Relaxed structures: P-62m SrAs(10-10) on Fm-3m PbS(100)

2 cells of SrAs(10-10) on 6 of PbS(100), with [1-210] along [011]; the film is strained by +1.7% and +1.0% in the plane and −1.0% along its normal. The learned potential PET-MAD placed the film on the substrate, for up to three pairs of terminations. DFT then relaxed up to 6 Å on each side of the interface, with the rest of the substrate held and the rest of the film rigid, and the same atoms of each slab alone.

The interface (48 As, 48 Pb, 48 S and 48 Sr atoms), relaxed in r2SCAN+rVV10:
192
Lattice="8.4066 0 0 0 12.6099 0 0 0 64" pbc="T T F"
S 0.006 0.008 7.208
S 4.209 0.008 7.208
Pb 2.106 2.104 7.162
Pb 6.309 2.104 7.162
S 0.006 4.211 7.208
S 4.209 4.211 7.208
Pb 2.106 6.307 7.162
Pb 6.309 6.307 7.162
S 0.006 8.414 7.208
S 4.209 8.414 7.208
Pb 2.106 10.511 7.162
Pb 6.309 10.511 7.162
S 2.107 2.099 9.939
S 6.31 2.099 9.939
S 2.107 6.302 9.939
S 6.31 6.302 9.939
S 2.107 10.505 9.939
S 6.31 10.505 9.939
Pb 0.003 4.201 9.983
Pb 4.206 4.201 9.983
Pb 0.003 8.404 9.983
Pb 4.206 8.404 9.983
Pb 0.003 12.607 9.983
Pb 4.206 12.607 9.983
S 0 0 13.092
S 4.203 0 13.092
Pb 2.102 2.102 13.092
Pb 6.305 2.102 13.092
S 0 4.203 13.092
S 4.203 4.203 13.092
Pb 2.102 6.305 13.092
Pb 6.305 6.305 13.092
S 0 8.407 13.092
S 4.203 8.407 13.092
Pb 2.102 10.508 13.092
Pb 6.305 10.508 13.092
Pb 0 0 16.064
Pb 4.203 0 16.064
S 2.102 2.102 16.064
S 6.305 2.102 16.064
Pb 0 4.203 16.064
Pb 4.203 4.203 16.064
S 2.102 6.305 16.064
S 6.305 6.305 16.064
Pb 0 8.407 16.064
Pb 4.203 8.407 16.064
S 2.102 10.508 16.064
S 6.305 10.508 16.064
S 0 0 19.036
S 4.203 0 19.036
Pb 2.102 2.102 19.036
Pb 6.305 2.102 19.036
S 0 4.203 19.036
S 4.203 4.203 19.036
Pb 2.102 6.305 19.036
Pb 6.305 6.305 19.036
S 0 8.407 19.036
S 4.203 8.407 19.036
Pb 2.102 10.508 19.036
Pb 6.305 10.508 19.036
Pb 0 0 22.009
Pb 4.203 0 22.009
S 2.102 2.102 22.009
S 6.305 2.102 22.009
Pb 0 4.203 22.009
Pb 4.203 4.203 22.009
S 2.102 6.305 22.009
S 6.305 6.305 22.009
Pb 0 8.407 22.009
Pb 4.203 8.407 22.009
S 2.102 10.508 22.009
S 6.305 10.508 22.009
S 0.019 0.015 24.881
Pb 2.044 2.109 24.873
S 0.031 4.203 24.948
S 4.165 4.202 24.898
Pb 2.044 6.296 24.874
S 0.018 8.39 24.881
S 4.175 0.027 25.028
Pb 6.391 2.124 25.03
Pb 6.389 6.28 25.03
S 4.176 8.377 25.03
Pb 2.045 10.507 25.011
Pb 6.457 10.507 25.055
Pb 4.212 4.202 27.738
Pb 4.341 8.485 27.744
Pb 4.345 12.532 27.744
S 6.66 10.508 27.846
S 6.294 2.149 27.919
S 6.291 6.25 27.92
S 2.218 10.504 28.013
Pb 0.101 0.118 28.256
Pb 0.101 8.291 28.255
Pb 8.124 4.207 28.734
S 2.775 1.965 29.03
S 2.771 6.435 29.023
Sr 5.156 1.33 30.87
Sr 5.157 7.072 30.865
Sr 2.031 10.51 30.916
Sr 2.219 4.202 30.955
As 7.965 8.448 31.014
As 7.966 12.569 31.016
As 7.995 2.463 31.223
As 7.997 5.944 31.224
As 3.86 9.236 33.173
Sr 6.758 10.506 33.189
As 3.862 11.779 33.174
Sr 1.325 1.083 33.348
As 3.88 2.945 33.316
As 3.881 5.46 33.314
Sr 1.325 7.328 33.347
Sr 6.77 4.203 33.441
Sr 5.204 1.045 35.486
Sr 5.204 7.35 35.486
As 8.095 6.065 35.646
As 8.095 12.37 35.646
As 8.06 2.336 35.65
As 8.06 8.641 35.65
Sr 2.38 4.2 35.806
Sr 2.38 10.505 35.806
Sr 6.582 4.198 37.856
Sr 6.582 10.503 37.856
As 3.857 2.337 38.008
As 3.891 6.067 38.012
As 3.857 8.642 38.008
As 3.891 12.372 38.012
Sr 1.001 1.047 38.171
Sr 1.001 7.352 38.171
Sr 5.485 1.059 40.371
As 8.095 2.951 40.37
Sr 2.646 4.204 40.372
As 8.074 5.46 40.368
Sr 5.485 7.364 40.371
As 8.095 9.256 40.37
Sr 2.646 10.509 40.372
As 8.074 11.764 40.368
Sr 1 1.045 42.569
Sr 1 7.35 42.569
As 3.857 2.336 42.732
As 3.892 6.065 42.728
As 3.857 8.641 42.732
As 3.892 12.37 42.728
Sr 6.584 4.2 42.888
Sr 6.584 10.505 42.888
Sr 2.379 4.198 44.938
Sr 2.379 10.503 44.938
As 8.06 2.337 45.09
As 8.095 6.067 45.094
As 8.06 8.642 45.09
As 8.095 12.372 45.094
Sr 5.204 1.047 45.253
Sr 5.204 7.352 45.253
Sr 1.281 1.059 47.453
As 3.892 2.951 47.452
Sr 6.849 4.204 47.454
As 3.871 5.46 47.451
Sr 1.281 7.364 47.453
As 3.892 9.256 47.452
Sr 6.849 10.509 47.454
As 3.871 11.764 47.451
Sr 5.204 1.045 49.651
Sr 5.204 7.35 49.651
As 8.06 2.336 49.815
As 8.095 6.065 49.81
As 8.06 8.641 49.815
As 8.095 12.37 49.81
Sr 2.38 4.2 49.97
Sr 2.38 10.505 49.97
Sr 6.582 4.198 52.02
Sr 6.582 10.503 52.02
As 3.857 2.337 52.172
As 3.891 6.067 52.176
As 3.857 8.642 52.172
As 3.891 12.372 52.176
Sr 1.001 1.047 52.335
Sr 1.001 7.352 52.335
Sr 5.523 1.055 54.453
Sr 2.674 4.204 54.535
Sr 5.523 7.36 54.453
Sr 2.674 10.509 54.535
As 8.104 2.943 54.631
As 8.107 5.468 54.635
As 8.104 9.248 54.631
As 8.107 11.773 54.635
Sr 1.212 1.056 56.642
Sr 1.212 7.361 56.642
As 3.919 2.303 56.788
As 3.918 6.105 56.778
As 3.919 8.608 56.788
As 3.918 12.41 56.778
Sr 6.216 4.206 56.862
Sr 6.216 10.511 56.862

The strained slab of P-62m SrAs(10-10) alone (48 As and 48 Sr atoms), relaxed in r2SCAN+rVV10:
96
Lattice="8.4066 0 0 0 12.6099 0 0 0 40.32" pbc="T T F"
As 8.112 2.315 7.222
Sr 2.004 4.207 7.199
As 8.11 6.098 7.228
As 8.112 8.62 7.222
Sr 2.004 10.512 7.199
As 8.11 12.403 7.228
Sr 5.425 1.055 7.447
Sr 5.425 7.359 7.447
As 3.881 2.948 9.452
Sr 6.888 4.205 9.496
As 3.882 5.463 9.451
As 3.881 9.252 9.452
Sr 6.888 10.51 9.496
As 3.882 11.768 9.451
Sr 1.267 1.056 9.572
Sr 1.267 7.361 9.572
Sr 5.194 1.047 11.735
Sr 5.194 7.351 11.735
As 8.051 2.338 11.899
As 8.086 6.067 11.895
As 8.051 8.643 11.899
As 8.086 12.372 11.895
Sr 2.371 4.202 12.054
Sr 2.371 10.507 12.054
Sr 6.573 4.2 14.104
Sr 6.573 10.505 14.104
As 3.848 2.339 14.256
As 3.882 6.069 14.26
As 3.848 8.644 14.256
As 3.882 12.374 14.26
Sr 0.991 1.048 14.419
Sr 0.991 7.353 14.419
Sr 5.475 1.061 16.619
As 8.085 2.953 16.619
Sr 2.636 4.206 16.62
As 8.065 5.461 16.617
Sr 5.475 7.366 16.619
As 8.085 9.258 16.619
Sr 2.636 10.511 16.62
As 8.065 11.766 16.617
Sr 0.991 1.047 18.817
Sr 0.991 7.351 18.817
As 3.848 2.338 18.981
As 3.882 6.067 18.977
As 3.848 8.643 18.981
As 3.882 12.372 18.977
Sr 6.574 4.202 19.136
Sr 6.574 10.507 19.136
Sr 2.37 4.2 21.186
Sr 2.37 10.505 21.186
As 8.051 2.339 21.338
As 8.085 6.069 21.343
As 8.051 8.644 21.338
As 8.085 12.374 21.343
Sr 5.194 1.048 21.501
Sr 5.194 7.353 21.501
Sr 1.272 1.061 23.701
As 3.882 2.953 23.701
Sr 6.84 4.206 23.703
As 3.861 5.461 23.699
Sr 1.272 7.366 23.701
As 3.882 9.258 23.701
Sr 6.84 10.511 23.703
As 3.861 11.766 23.699
Sr 5.194 1.047 25.899
Sr 5.194 7.351 25.899
As 8.051 2.338 26.063
As 8.086 6.067 26.059
As 8.051 8.643 26.063
As 8.086 12.372 26.059
Sr 2.371 4.202 26.218
Sr 2.371 10.507 26.218
Sr 6.573 4.2 28.268
Sr 6.573 10.505 28.268
As 3.848 2.339 28.421
As 3.882 6.069 28.424
As 3.848 8.644 28.421
As 3.882 12.374 28.424
Sr 0.991 1.048 28.583
Sr 0.991 7.353 28.583
Sr 5.513 1.057 30.702
Sr 5.513 7.362 30.702
Sr 2.664 4.206 30.783
Sr 2.664 10.511 30.783
As 8.094 2.945 30.88
As 8.097 5.47 30.883
As 8.094 9.25 30.88
As 8.097 11.775 30.883
Sr 1.203 1.058 32.89
Sr 1.203 7.363 32.89
As 3.91 2.304 33.036
As 3.909 6.107 33.027
As 3.91 8.609 33.036
As 3.909 12.412 33.027
Sr 6.207 4.208 33.111
Sr 6.207 10.513 33.111
